Relaxed crystal structures

Bi14Te13S8 (R3), relaxed in r2SCAN+rVV10:
{"group": "R3", "cell": {"a": 11.212, "c": 30.448}, "sites": [["Bi", "3a", 0, 0, 0.391], ["Bi", "3a", 0, 0, 0.6091], ["Bi", "9b", 0.0465, 0.2309, 0.2767], ["Bi", "9b", 0.9535, 0.7625, 0.724], ["Bi", "9b", 0.0468, 0.237, 0.0571], ["Bi", "9b", 0.9497, 0.761, 0.9424], ["Te", "3a", 0, 0, 0.7827], ["Te", "9b", 0.0514, 0.2414, 0.8844], ["Te", "9b", 0.9534, 0.7642, 0.116], ["Te", "9b", 0.0487, 0.2391, 0.4489], ["Te", "9b", 0.9505, 0.759, 0.551], ["S", "3a", 0, 0, 0.0001], ["S", "3a", 0, 0, 0.2317], ["S", "9b", 0.0424, 0.2361, 0.6662], ["S", "9b", 0.9524, 0.7604, 0.3337]]}

Sb3AsTe6 (R3m), relaxed in r2SCAN+rVV10:
{"group": "R3m", "cell": {"a": 4.225, "c": 61.394}, "sites": [["Te", "3a", 0, 0, 0], ["Sb", "3a", 0, 0, 0.6947], ["Te", "3a", 0, 0, 0.394], ["Sb", "3a", 0, 0, 0.0933], ["Te", "3a", 0, 0, 0.788], ["Te", "3a", 0, 0, 0.504], ["Sb", "3a", 0, 0, 0.199], ["Te", "3a", 0, 0, 0.8981], ["As", "3a", 0, 0, 0.5938], ["Te", "3a", 0, 0, 0.2849]]}
